Relaxed structures from a DFT study of interstitial C near the interface of SiO2 on the polar faces of 4H-SiC

They can include metastable forms and reference structures, such as a clean host or a free molecule. Learned potentials proposed many of the starting structures, and made any amorphous part.

A periodic cell (C92H8O63Si120, charge -2), relaxed in r2SCAN:
283
Lattice="11.0972 0 0 -0.4268 11.089 0 -0.8096 0.6209 25.9901" pbc="T T T"
C 4.062 4.64 0.491
C 4.936 1.639 0.632
C 3.17 7.632 0.615
C 7.964 1.049 0.723
C 1.888 2.39 0.747
C 0.972 5.309 0.716
C 6.159 6.869 0.684
C 8.279 9.032 0.693
C 2.319 10.569 0.748
C 10.852 0.117 0.753
C 10.015 3.06 0.773
C 7.036 3.898 0.763
C 9.184 6.075 0.807
C 0.186 8.296 0.79
C 5.304 9.822 0.773
Si 3.629 2.904 1.225
Si 2.756 5.86 1.162
Si 6.599 2.182 1.338
Si 5.74 5.137 1.284
Si 7.855 7.328 1.346
Si 4.879 8.092 1.324
Si 1.898 8.826 1.336
Si 7.036 10.327 1.262
Si 1.461 0.67 1.372
Si 0.609 3.587 1.375
Si 8.74 4.325 1.383
Si -0.222 6.593 1.427
Si 9.986 9.506 1.37
Si 4.037 11.05 1.354
Si 9.636 1.372 1.485
C 3.628 2.908 3.149
C 2.759 5.852 3.112
C 1.476 0.678 3.248
C 6.602 2.161 3.221
C 0.626 3.619 3.248
C 5.736 5.121 3.181
C 7.882 7.328 3.223
C 4.885 8.08 3.204
C 1.913 8.814 3.219
C 10.008 9.529 3.247
C 7.042 10.32 3.178
C 4.042 11.045 3.228
C 9.61 1.397 3.316
C 8.743 4.365 3.251
C -0.213 6.581 3.276
Si 5.319 3.397 3.836
Si 2.349 4.136 3.815
Si 4.457 6.35 3.819
Si 1.506 7.081 3.846
Si 6.599 8.58 3.832
Si 6.18 0.439 3.854
Si 3.194 1.188 3.851
Si 0.218 1.906 3.913
Si 8.307 2.642 3.883
Si 10.454 4.854 3.887
Si 7.446 5.603 3.85
Si 9.591 7.813 3.885
Si 3.616 9.315 3.86
Si 0.629 10.035 3.875
Si 8.735 10.76 3.892
C 6.185 0.429 5.74
C 3.199 1.186 5.747
C 5.327 3.394 5.731
C 2.357 4.139 5.722
C 7.455 5.606 5.735
C 4.468 6.354 5.718
C 1.508 7.084 5.736
C 6.604 8.576 5.725
C 3.623 9.314 5.748
C 0.215 1.911 5.78
C 8.313 2.643 5.756
C 10.457 4.862 5.76
C 9.599 7.818 5.761
C 0.638 10.04 5.762
C 8.741 10.766 5.766
Si 1.496 0.682 6.4
Si 9.595 1.407 6.385
Si 6.602 2.151 6.375
Si 3.627 2.908 6.385
Si 0.655 3.642 6.382
Si 8.742 4.373 6.373
Si 5.744 5.124 6.365
Si 2.778 5.857 6.388
Si -0.2 6.591 6.376
Si 7.878 7.338 6.365
Si 4.899 8.077 6.375
Si 1.925 8.807 6.39
Si 10.029 9.543 6.399
Si 7.031 10.289 6.393
Si 4.053 11.038 6.39
C 9.597 1.406 8.247
C 6.603 2.145 8.244
C 8.75 4.373 8.24
C 5.745 5.128 8.241
C -0.191 6.597 8.244
C 7.879 7.344 8.23
C 1.497 0.687 8.276
C 3.63 2.907 8.272
C 0.663 3.644 8.253
C 2.779 5.859 8.279
C 4.904 8.075 8.26
C 1.928 8.807 8.268
C 10.036 9.549 8.272
C 7.036 10.292 8.272
C 4.053 11.036 8.273
Si 7.011 3.877 8.845
Si 9.183 6.13 8.833
Si 7.893 0.931 8.915
Si 4.903 1.674 8.933
Si 1.931 2.415 8.929
Si 10.059 3.121 8.855
Si 4.053 4.627 8.933
Si 1.075 5.362 8.924
Si 6.181 6.848 8.909
Si 3.209 7.584 8.941
Si 0.225 8.317 8.917
Si 8.322 9.057 8.902
Si 5.329 9.793 8.926
Si 2.344 10.534 8.914
Si -0.643 11.281 8.912
C 10.074 3.11 10.709
C 7.008 3.872 10.688
C 9.19 6.136 10.671
C 7.901 0.935 10.809
C 4.905 1.679 10.828
C 1.932 2.425 10.824
C 4.06 4.633 10.833
C 1.078 5.358 10.824
C 6.186 6.85 10.801
C 3.216 7.587 10.842
C 0.231 8.314 10.799
C 8.33 9.053 10.777
C 5.333 9.793 10.808
C 2.334 10.537 10.775
C -0.645 11.291 10.793
Si 8.757 4.374 11.111
Si 1.5 0.687 11.42
Si 6.629 2.179 11.449
Si 5.793 5.114 11.425
Si -0.227 6.583 11.415
Si 7.91 7.316 11.402
Si 10.043 9.556 11.406
Si 7.047 10.281 11.431
Si 4.032 11.016 11.448
Si 9.606 1.437 11.457
Si 3.632 2.916 11.506
Si 0.63 3.636 11.467
Si 2.788 5.868 11.495
Si 4.918 8.088 11.524
Si 1.937 8.829 11.484
C 8.773 4.363 12.832
C 1.509 0.697 13.269
C 5.839 5.094 13.309
C -0.241 6.557 13.296
C 7.941 7.286 13.291
C 10.05 9.578 13.267
C 7.063 10.277 13.284
C 4.031 11.016 13.258
C 9.609 1.465 13.423
C 6.667 2.208 13.361
C 0.592 3.638 13.412
C 2.807 5.877 13.399
C 1.938 8.838 13.355
C 3.614 2.94 13.454
C 4.956 8.067 13.457
Si 7.665 5.457 13.811
Si 9.639 7.831 13.85
Si 6.163 0.455 13.907
Si 8.385 2.894 13.874
Si 10.233 4.822 13.853
Si 0.667 10.056 13.891
Si 8.743 10.784 13.922
Si 3.241 1.149 13.955
Si 0.252 1.879 13.993
Si 5.38 3.398 13.979
Si 2.281 4.199 14.049
Si 4.574 6.322 13.991
Si 1.471 7.119 13.98
Si 6.69 8.55 13.967
Si 3.705 9.309 14.304
C 8.757 4.423 15.152
H 1.118 6.974 15.392
O 9.589 7.964 15.487
O 0.695 10.226 15.543
O 2.935 1.088 15.583
O 5.553 3.58 15.616
O 4.778 6.081 15.626
O 3.057 8.282 15.576
O 7.042 8.551 15.599
O 4.492 10.086 15.624
O 8.778 10.526 15.56
C 5.289 11.278 15.576
O 0.407 1.659 15.665
O 2.017 4.414 15.679
Si 8.521 9.019 16.125
Si 1.542 0.563 16.216
H 8.74 4.46 16.238
Si 5.165 4.818 16.571
H 10.322 1.68 17.052
Si 6.107 0.705 17.197
Si 2.374 4.965 17.164
Si 2.997 8.047 17.16
O 7.353 1.769 17.314
O 2.357 6.558 17.376
O 3.867 4.415 17.462
O 6.229 5.17 17.74
O 8.749 8.951 17.706
O 4.473 8.128 17.827
O 1.241 11.486 17.825
O 4.839 1.469 17.926
O 9.946 1.512 17.929
O 2.032 9.028 18.051
O 6.013 10.427 18.084
Si 8.53 2.133 18.347
O 1.452 4.309 18.331
O 8.674 3.757 18.512
O 8.919 6.466 18.709
Si 5.509 9.017 18.677
Si 8.352 7.978 18.925
Si 1.476 10.277 18.907
O 6.745 8.021 19.037
Si 4.536 2.162 19.33
Si 5.837 4.995 19.337
O 2.961 2.474 19.513
Si 8.663 5.056 19.476
O 5.407 3.47 19.647
O 0.048 10.012 19.629
Si 1.821 3.572 19.727
O 8.115 1.462 19.771
H 4.812 5.935 19.782
O 4.798 9.399 20.083
O 7.211 5.209 20.179
O 2.497 10.598 20.16
O 0.466 2.891 20.303
O 9.014 8.587 20.266
O 4.973 1.072 20.445
O 9.78 4.84 20.628
Si 4.034 10.655 20.721
Si 10.066 9.697 20.78
O 2.339 4.62 20.892
Si 8.617 1.152 21.26
Si -0.589 3.576 21.332
O 9.236 10.997 21.285
O 9.419 2.477 21.773
O 1.025 6.7 21.763
O -0.255 9.041 22.055
O 7.312 0.861 22.198
Si 1.587 5.235 22.186
O 4.481 10.552 22.293
O 0.328 4.232 22.533
Si 0.174 7.662 22.745
Si 5.582 11.475 23.059
O 9.944 6.824 23.202
O 2.496 5.487 23.512
O 5.191 1.55 23.802
O 1.129 7.943 24.034
O 8.822 4.475 24.095
O 4.126 3.707 24.216
O 9.776 2.049 24.325
O 5.063 6.003 24.29
O 3.925 8.189 24.261
O 6.669 8.259 24.265
O 2.384 10.131 24.331
O 8.702 10.39 24.324
O 6.151 10.669 24.335
O -0.004 11.243 24.326
O 2.607 1.603 24.363
Si 9.583 5.892 24.464
Si 3.667 5.178 24.594
Si 4.073 2.208 24.736
Si 5.313 7.523 24.807
Si 2.432 8.574 24.757
Si 7.312 9.681 24.833
Si 1.494 11.333 24.899
Si 9.63 11.636 24.882
Si 8.797 3.135 25.039
O 7.442 2.156 25.312
O -0.098 5.681 25.273
O 8.541 6.777 25.347
H 0.996 3.022 25.642
H 6.258 4.507 25.659
H -0.643 8.872 25.685
H 4.461 10.455 25.671

A periodic cell (C92H8O63Si120, charge -1, net moment 1 μB), relaxed in r2SCAN:
283
Lattice="11.0972 0 0 -0.4268 11.089 0 -0.8096 0.6209 25.9901" pbc="T T T"
C 4.054 4.64 0.494
C 4.922 1.642 0.648
C 3.166 7.629 0.618
C 7.957 1.044 0.728
C 0.967 5.304 0.719
C 6.154 6.867 0.689
C 8.272 9.029 0.696
C 10.846 0.114 0.758
C 1.881 2.387 0.752
C 10.009 3.055 0.779
C 7.029 3.894 0.765
C 9.18 6.07 0.805
C 0.18 8.293 0.793
C 5.298 9.822 0.776
C 2.313 10.564 0.751
Si 3.619 2.905 1.23
Si 2.75 5.858 1.162
Si 6.591 2.179 1.339
Si 5.733 5.134 1.281
Si 7.85 7.324 1.343
Si 4.873 8.09 1.322
Si 1.892 8.822 1.334
Si 7.029 10.324 1.261
Si 1.455 0.666 1.372
Si 0.601 3.583 1.376
Si 8.734 4.322 1.381
Si -0.228 6.589 1.425
Si 9.979 9.502 1.369
Si 4.028 11.048 1.356
Si 9.629 1.368 1.488
C 2.75 5.849 3.116
C 6.595 2.157 3.225
C 3.618 2.906 3.155
C 5.728 5.117 3.183
C 7.876 7.324 3.224
C 4.878 8.078 3.206
C 1.905 8.811 3.222
C 10 9.526 3.25
C 7.034 10.317 3.182
C 4.034 11.042 3.233
C 1.468 0.674 3.251
C 9.602 1.393 3.321
C 0.618 3.615 3.253
C 8.735 4.362 3.252
C -0.221 6.577 3.278
Si 5.31 3.393 3.834
Si 2.34 4.133 3.815
Si 7.438 5.6 3.846
Si 4.449 6.347 3.815
Si 1.498 7.078 3.844
Si 6.592 8.577 3.829
Si 6.172 0.435 3.853
Si 3.185 1.185 3.85
Si 0.211 1.902 3.914
Si 8.299 2.639 3.882
Si 10.446 4.85 3.884
Si 9.583 7.81 3.881
Si 3.607 9.312 3.858
Si 0.62 10.032 3.873
Si 8.727 10.756 3.891
C 6.175 0.425 5.744
C 5.317 3.389 5.732
C 2.346 4.134 5.724
C 7.446 5.604 5.736
C 4.458 6.351 5.718
C 1.498 7.082 5.738
C 6.595 8.573 5.726
C 3.612 9.312 5.75
C 3.188 1.181 5.75
C 0.205 1.905 5.786
C 8.302 2.64 5.76
C 10.447 4.858 5.761
C 9.59 7.815 5.761
C 0.626 10.038 5.765
C 8.729 10.762 5.77
Si 1.486 0.677 6.4
Si 9.584 1.404 6.382
Si 6.591 2.147 6.372
Si 3.617 2.903 6.38
Si 0.644 3.638 6.378
Si 8.733 4.37 6.369
Si 5.734 5.12 6.355
Si 2.767 5.853 6.378
Si -0.21 6.587 6.369
Si 7.87 7.335 6.359
Si 4.89 8.075 6.367
Si 1.913 8.807 6.386
Si 10.016 9.54 6.395
Si 7.02 10.286 6.391
Si 4.042 11.034 6.386
C 6.592 2.141 8.25
C 8.741 4.37 8.242
C 5.735 5.124 8.234
C -0.202 6.594 8.242
C 7.873 7.343 8.23
C 1.487 0.681 8.285
C 9.585 1.403 8.251
C 3.621 2.9 8.274
C 0.652 3.64 8.253
C 2.767 5.854 8.272
C 4.895 8.075 8.257
C 1.916 8.809 8.272
C 10.021 9.546 8.275
C 7.023 10.291 8.279
C 4.043 11.033 8.277
Si 7.002 3.873 8.836
Si 9.174 6.127 8.83
Si 7.883 0.93 8.914
Si 4.892 1.668 8.931
Si 1.919 2.413 8.923
Si 10.047 3.118 8.852
Si 4.043 4.623 8.915
Si 1.062 5.358 8.914
Si 6.175 6.843 8.887
Si 3.198 7.578 8.918
Si 0.209 8.313 8.905
Si 8.307 9.057 8.903
Si 5.317 9.796 8.922
Si 2.341 10.534 8.917
Si -0.655 11.277 8.909
C 10.061 3.106 10.71
C 6.999 3.868 10.684
C 9.179 6.133 10.676
C 7.889 0.936 10.819
C 4.894 1.674 10.844
C 1.919 2.423 10.823
C 4.051 4.628 10.815
C 1.063 5.353 10.821
C 6.181 6.844 10.777
C 3.206 7.579 10.816
C 0.209 8.309 10.792
C 8.311 9.057 10.792
C 5.32 9.798 10.82
C 2.34 10.538 10.8
C -0.658 11.287 10.796
Si 8.746 4.37 11.109
Si 1.484 0.687 11.413
Si 6.617 2.183 11.447
Si 5.784 5.112 11.397
Si -0.239 6.576 11.412
Si 7.895 7.312 11.393
Si 1.917 8.811 11.435
Si 10.028 9.555 11.406
Si 7.033 10.289 11.44
Si 9.596 1.436 11.461
Si 3.616 2.92 11.493
Si 0.614 3.63 11.464
Si 2.777 5.858 11.462
Si 4.913 8.071 11.472
Si 4.037 11.027 11.474
C 8.756 4.355 12.832
C 1.488 0.691 13.263
C 5.828 5.102 13.277
C -0.261 6.549 13.316
C 7.918 7.285 13.285
C 1.909 8.81 13.302
C 10.036 9.571 13.272
C 7.037 10.287 13.317
C 9.592 1.46 13.436
C 6.635 2.201 13.369
C 3.598 2.948 13.439
C 0.574 3.629 13.412
C 2.795 5.868 13.361
C 4.932 8.066 13.398
C 4.044 11.043 13.367
Si 7.65 5.454 13.806
Si 6.192 0.449 13.949
Si 8.366 2.892 13.886
Si 10.212 4.805 13.863
Si 4.559 6.319 13.941
Si 1.455 7.095 13.915
Si 9.613 7.829 13.859
Si 0.648 10.055 13.895
Si 8.74 10.782 13.942
Si 3.172 1.185 13.955
Si 0.234 1.874 14.016
Si 5.36 3.429 13.961
Si 2.257 4.202 14.042
Si 6.667 8.537 13.964
Si 3.6 9.3 14.067
C 8.73 4.418 15.156
H 1.336 7.159 15.368
O 6.173 0.447 15.549
O 9.544 7.952 15.489
O 0.686 10.233 15.534
O 2.914 1.172 15.573
O 5.513 3.629 15.592
O 4.756 6.149 15.574
O 6.993 8.559 15.595
O 8.742 10.513 15.572
O 0.403 1.639 15.676
O 1.985 4.449 15.656
C 3.419 9.245 15.907
Si 8.483 9.006 16.145
Si 1.56 0.552 16.241
H 8.707 4.452 16.242
Si 5.152 4.895 16.541
O 3.753 10.229 16.733
Si 6.106 0.597 17.146
H 10.325 1.669 17.092
Si 2.357 5.04 17.132
O 2.332 6.636 17.219
Si 2.97 8.153 17.316
O 7.351 1.655 17.379
O 3.854 4.498 17.42
O 6.235 5.266 17.677
O 8.742 8.928 17.712
O 4.849 1.441 17.758
O 1.249 11.441 17.833
O 6.075 10.286 17.896
O 9.95 1.479 17.964
O 4.421 7.967 18.066
O 1.455 4.402 18.32
O 1.888 8.895 18.312
Si 8.523 2.083 18.381
O 8.652 3.719 18.487
O 8.94 6.441 18.694
Si 5.518 8.972 18.689
Si 8.377 7.951 18.944
Si 1.454 10.288 18.99
O 6.771 8.002 19.072
Si 4.568 2.171 19.164
Si 5.863 5.012 19.277
O 3.002 2.528 19.36
O 5.477 3.457 19.44
Si 8.679 5.022 19.452
Si 1.864 3.607 19.68
O 0.02 10.159 19.731
O 8.132 1.437 19.817
H 4.817 5.892 19.782
O 7.224 5.196 20.143
O 4.903 9.525 20.074
O 2.519 10.652 20.188
O 5.013 1.125 20.307
O 0.526 2.896 20.26
O 9.067 8.56 20.265
O 9.8 4.8 20.595
Si 4.066 10.74 20.691
Si 10.053 9.703 20.839
O 2.389 4.623 20.869
Si 8.626 1.153 21.31
Si -0.536 3.556 21.301
O 9.162 10.941 21.384
O 1.037 6.697 21.746
O 9.497 2.45 21.772
O -0.251 9.03 22.091
Si 1.62 5.237 22.16
O 7.311 0.952 22.254
O 4.474 10.676 22.268
O 0.372 4.221 22.5
Si 0.186 7.639 22.747
Si 5.59 11.521 23.088
O 9.958 6.794 23.197
O 2.512 5.503 23.494
O 5.211 1.569 23.876
O 1.138 7.913 24.041
O 8.819 4.466 24.1
O 4.098 3.705 24.223
O 9.778 2.044 24.329
O 5.066 5.995 24.301
O 3.93 8.189 24.263
O 6.677 8.244 24.274
O 2.378 10.12 24.331
O 8.696 10.386 24.335
O 6.14 10.645 24.323
O -0.009 11.233 24.331
O 2.603 1.594 24.37
Si 9.587 5.879 24.464
Si 3.661 5.183 24.591
Si 4.056 2.213 24.76
Si 5.315 7.517 24.81
Si 2.433 8.563 24.756
Si 7.307 9.672 24.833
Si 1.49 11.322 24.899
Si 9.627 11.631 24.884
Si 8.796 3.127 25.042
O 7.449 2.141 25.321
O -0.097 5.662 25.28
O 8.552 6.772 25.348
H 0.99 3.02 25.647
H 6.251 4.501 25.661
H -0.649 8.867 25.687
H 4.455 10.455 25.674

A periodic cell (C92H8O63Si120, charge -1, net moment 1 μB), relaxed in r2SCAN:
283
Lattice="11.0972 0 0 -0.4268 11.089 0 -0.8096 0.6209 25.9901" pbc="T T T"
C 4.062 4.643 0.493
C 4.936 1.642 0.635
C 3.17 7.635 0.616
C 7.963 1.051 0.726
C 1.888 2.393 0.749
C 0.972 5.312 0.717
C 6.159 6.872 0.687
C 8.279 9.035 0.696
C 2.319 10.572 0.75
C 10.852 0.12 0.756
C 10.015 3.062 0.776
C 7.035 3.901 0.766
C 9.185 6.078 0.807
C 0.186 8.299 0.793
C 5.304 9.825 0.775
Si 3.629 2.907 1.225
Si 2.756 5.863 1.162
Si 6.599 2.185 1.339
Si 5.74 5.14 1.284
Si 7.855 7.331 1.346
Si 4.879 8.094 1.324
Si 1.898 8.829 1.335
Si 7.035 10.331 1.262
Si 1.461 0.672 1.373
Si 0.608 3.59 1.375
Si 8.74 4.329 1.383
Si -0.223 6.596 1.428
Si 9.986 9.509 1.371
Si 4.036 11.053 1.355
Si 9.635 1.375 1.486
C 2.756 5.855 3.114
C 1.474 0.681 3.25
C 6.6 2.163 3.224
C 3.626 2.91 3.152
C 5.734 5.124 3.183
C 7.881 7.33 3.226
C 4.883 8.083 3.206
C 1.911 8.817 3.221
C 7.04 10.323 3.181
C 4.04 11.048 3.232
C 9.608 1.4 3.319
C 0.625 3.622 3.251
C 8.741 4.369 3.253
C -0.215 6.584 3.279
C 10.006 9.532 3.25
Si 5.316 3.4 3.836
Si 2.347 4.139 3.815
Si 7.444 5.606 3.849
Si 4.455 6.353 3.818
Si 1.504 7.084 3.846
Si 6.597 8.583 3.832
Si 6.178 0.441 3.854
Si 3.191 1.191 3.851
Si 0.216 1.908 3.913
Si 8.305 2.645 3.883
Si 10.452 4.857 3.886
Si 9.588 7.816 3.884
Si 3.614 9.318 3.86
Si 0.626 10.038 3.875
Si 8.733 10.763 3.892
C 6.181 0.432 5.744
C 3.194 1.188 5.75
C 5.323 3.396 5.734
C 2.352 4.142 5.724
C 7.451 5.609 5.737
C 4.463 6.357 5.72
C 1.504 7.087 5.738
C 6.599 8.579 5.728
C 0.211 1.913 5.784
C 8.308 2.646 5.759
C 10.453 4.865 5.762
C 9.594 7.821 5.763
C 3.618 9.317 5.751
C 0.633 10.043 5.765
C 8.735 10.768 5.77
Si 1.492 0.684 6.399
Si 9.59 1.41 6.383
Si 6.597 2.154 6.373
Si 3.622 2.91 6.383
Si 0.65 3.644 6.38
Si 8.738 4.376 6.371
Si 5.739 5.127 6.362
Si 2.773 5.86 6.384
Si -0.205 6.594 6.373
Si 7.874 7.341 6.363
Si 4.894 8.08 6.373
Si 1.919 8.811 6.389
Si 10.023 9.545 6.398
Si 7.026 10.292 6.393
Si 4.048 11.04 6.388
C 9.591 1.41 8.25
C 6.598 2.148 8.248
C 8.745 4.376 8.242
C 5.739 5.132 8.242
C -0.196 6.601 8.245
C 7.874 7.348 8.234
C 1.491 0.689 8.28
C 3.625 2.909 8.275
C 0.658 3.647 8.254
C 2.774 5.863 8.28
C 4.899 8.079 8.263
C 1.923 8.811 8.272
C 10.03 9.552 8.276
C 7.029 10.296 8.278
C 4.048 11.039 8.278
Si 7.006 3.88 8.841
Si 9.178 6.133 8.831
Si 7.888 0.936 8.912
Si 4.897 1.676 8.93
Si 1.924 2.419 8.924
Si 10.053 3.125 8.853
Si 4.047 4.631 8.926
Si 1.07 5.365 8.919
Si 6.176 6.852 8.904
Si 3.203 7.587 8.936
Si 0.219 8.32 8.914
Si 8.316 9.061 8.902
Si 5.323 9.798 8.925
Si 2.34 10.537 8.913
Si -0.65 11.284 8.909
C 10.067 3.114 10.71
C 7.002 3.876 10.689
C 9.184 6.139 10.673
C 7.895 0.941 10.815
C 4.899 1.681 10.836
C 1.924 2.429 10.824
C 4.054 4.637 10.831
C 1.072 5.362 10.824
C 6.181 6.854 10.801
C 3.211 7.591 10.842
C 0.223 8.318 10.801
C 8.322 9.058 10.785
C 5.326 9.799 10.818
C 2.332 10.541 10.784
C -0.654 11.294 10.795
Si 8.751 4.378 11.11
Si 1.489 0.692 11.411
Si 6.622 2.186 11.442
Si 5.787 5.119 11.415
Si -0.233 6.585 11.411
Si 7.904 7.317 11.398
Si 10.036 9.56 11.405
Si 7.043 10.287 11.427
Si 9.602 1.443 11.456
Si 3.622 2.923 11.496
Si 0.622 3.641 11.462
Si 2.781 5.87 11.488
Si 4.912 8.088 11.516
Si 1.929 8.829 11.477
Si 4.026 11.023 11.451
C 8.763 4.364 12.832
C 1.49 0.699 13.264
C 5.832 5.101 13.301
C -0.251 6.558 13.296
C 7.936 7.287 13.29
C 10.042 9.58 13.271
C 7.057 10.281 13.294
C 4.018 11.029 13.29
C 9.602 1.469 13.434
C 6.653 2.208 13.37
C 3.601 2.945 13.449
C 0.583 3.642 13.412
C 2.799 5.88 13.395
C 1.933 8.838 13.352
C 4.951 8.07 13.46
Si 7.659 5.46 13.811
Si 6.17 0.447 13.87
Si 3.195 1.162 13.928
Si 8.381 2.901 13.882
Si 10.224 4.824 13.854
Si 9.633 7.832 13.852
Si 0.658 10.057 13.892
Si 8.746 10.788 13.93
Si 0.245 1.888 13.998
Si 5.366 3.418 13.964
Si 2.267 4.207 14.049
Si 4.564 6.32 13.987
Si 1.457 7.116 13.969
Si 6.689 8.538 13.968
Si 3.688 9.291 14.286
C 8.746 4.427 15.155
H 1.135 6.993 15.389
O 9.585 7.966 15.488
O 0.695 10.233 15.542
O 2.97 1.063 15.569
O 5.525 3.562 15.605
O 4.769 6.077 15.619
O 3.049 8.354 15.598
O 7.033 8.552 15.6
O 4.562 10.08 15.649
O 8.751 10.527 15.568
C 5.358 11.181 15.604
O 0.44 1.671 15.666
O 2.01 4.416 15.678
Si 8.515 9.012 16.134
Si 1.562 0.563 16.218
H 8.729 4.465 16.241
Si 5.157 4.812 16.564
H 10.382 1.715 17.074
Si 2.369 4.966 17.164
Si 2.994 8.054 17.175
Si 6.157 0.675 17.265
O 7.409 1.714 17.309
O 2.359 6.562 17.353
O 3.862 4.412 17.456
O 6.233 5.16 17.719
O 8.733 8.941 17.712
O 4.48 8.12 17.823
O 1.27 11.483 17.822
O 4.862 1.459 17.88
O 9.992 1.508 17.937
O 2.035 9.024 18.073
O 6.042 10.388 18.103
O 1.452 4.315 18.333
Si 8.574 2.12 18.357
O 8.686 3.745 18.493
O 8.931 6.453 18.702
Si 5.513 8.979 18.705
Si 8.36 7.959 18.935
Si 1.474 10.279 18.921
O 6.749 7.988 19.057
Si 4.544 2.15 19.299
Si 5.854 4.978 19.321
O 2.974 2.472 19.475
Si 8.682 5.04 19.469
O 5.433 3.445 19.604
O 0.039 10.023 19.623
Si 1.833 3.567 19.725
O 8.138 1.447 19.769
H 4.821 5.907 19.772
O 4.785 9.379 20.089
O 7.226 5.187 20.163
O 2.492 10.598 20.172
O 0.484 2.875 20.301
O 9.025 8.574 20.268
O 4.991 1.045 20.387
O 9.799 4.82 20.614
Si 4.032 10.648 20.724
Si 10.07 9.689 20.787
O 2.356 4.608 20.89
Si 8.626 1.143 21.269
Si -0.571 3.562 21.332
O 9.233 10.98 21.296
O 9.433 2.466 21.77
O 1.032 6.689 21.757
O -0.238 9.032 22.049
O 7.31 0.868 22.193
Si 1.6 5.228 22.185
O 4.482 10.571 22.289
O 0.344 4.221 22.529
Si 0.185 7.651 22.744
Si 5.587 11.482 23.067
O 9.952 6.819 23.2
O 2.504 5.486 23.51
O 5.195 1.556 23.806
O 1.139 7.935 24.031
O 8.825 4.477 24.096
O 4.131 3.709 24.22
O 9.774 2.05 24.325
O 5.067 6.005 24.294
O 3.93 8.195 24.262
O 6.673 8.26 24.267
O 2.383 10.132 24.33
O 8.704 10.392 24.327
O 6.154 10.669 24.335
O -0.003 11.247 24.326
O 2.61 1.605 24.364
Si 9.586 5.893 24.465
Si 3.672 5.18 24.596
Si 4.074 2.211 24.74
Si 5.316 7.526 24.809
Si 2.436 8.575 24.757
Si 7.315 9.681 24.836
Si 1.495 11.335 24.899
Si 9.631 11.639 24.884
Si 8.796 3.138 25.041
O 7.442 2.158 25.315
O -0.096 5.681 25.276
O 8.545 6.78 25.348
H 0.995 3.025 25.644
H 6.258 4.509 25.661
H -0.644 8.874 25.687
H 4.461 10.457 25.674
